Relaxed crystal structures

Li2MgTa2O7 (P-1), relaxed in r2SCAN:
{"group": "P-1", "cell": {"a": 5.406, "b": 5.557, "c": 4.993, "alpha": 106.94, "beta": 101.64, "gamma": 88.02}, "sites": [["Mg", "1a", 0, 0, 0], ["Ta", "2i", 0.1736, 0.5873, 0.3063], ["Li", "2i", 0.3313, 0.1689, 0.6119], ["O", "1h", 0.5, 0.5, 0.5], ["O", "2i", 0.6921, 0.1289, 0.7405], ["O", "2i", 0.9842, 0.2679, 0.3707], ["O", "2i", 0.1603, 0.3235, 0.9367]]}

Na2SrTa2O7 (I4mm), relaxed in r2SCAN:
{"group": "I4mm", "cell": {"a": 3.949, "c": 20.453}, "sites": [["Na", "2a", 0, 0, 0], ["Na", "2a", 0, 0, 0.8228], ["Sr", "2a", 0, 0, 0.2022], ["Ta", "2a", 0, 0, 0.6068], ["Ta", "2a", 0, 0, 0.4102], ["O", "2a", 0, 0, 0.5131], ["O", "2a", 0, 0, 0.7054], ["O", "2a", 0, 0, 0.3186], ["O", "4b", 0, 0.5, 0.1116], ["O", "4b", 0, 0.5, 0.9168]]}

Na2BaTa2O7 (I4mm), relaxed in r2SCAN:
{"group": "I4mm", "cell": {"a": 3.97, "c": 21.164}, "sites": [["Na", "2a", 0, 0, 0], ["Na", "2a", 0, 0, 0.8307], ["Ba", "2a", 0, 0, 0.2008], ["Ta", "2a", 0, 0, 0.5995], ["Ta", "2a", 0, 0, 0.4106], ["O", "2a", 0, 0, 0.5086], ["O", "2a", 0, 0, 0.6948], ["O", "2a", 0, 0, 0.3215], ["O", "4b", 0, 0.5, 0.1026], ["O", "4b", 0, 0.5, 0.9155]]}

K2BaTa2O7 (I4mm), relaxed in r2SCAN:
{"group": "I4mm", "cell": {"a": 4.005, "c": 21.544}, "sites": [["K", "2a", 0, 0, 0.9977], ["K", "2a", 0, 0, 0.8156], ["Ba", "2a", 0, 0, 0.1919], ["Ta", "2a", 0, 0, 0.5922], ["Ta", "2a", 0, 0, 0.4032], ["O", "2a", 0, 0, 0.503], ["O", "2a", 0, 0, 0.6858], ["O", "2a", 0, 0, 0.3158], ["O", "4b", 0, 0.5, 0.0969], ["O", "4b", 0, 0.5, 0.9084]]}

Li2MgTa2O7 (Cm), relaxed in r2SCAN:
{"group": "Cm", "cell": {"a": 10.571, "b": 3.963, "c": 6.327, "beta": 93.39}, "sites": [["Ta", "2a", 0.989, 0, 0.966], ["Ta", "2a", 0.1577, 0, 0.3856], ["Mg", "2a", 0.8709, 0, 0.521], ["Li", "2a", 0.6286, 0, 0.7335], ["Li", "2a", 0.2969, 0, 0.8631], ["O", "2a", 0.4942, 0, -0.0584], ["O", "2a", 0.1771, 0, 0.0891], ["O", "2a", 0.9674, 0, 0.2639], ["O", "2a", 0.6662, 0, 0.4236], ["O", "2a", 0.3243, 0, 0.5116], ["O", "2a", 0.0669, 0, 0.671], ["O", "2a", 0.8228, 0, 0.8352]]}
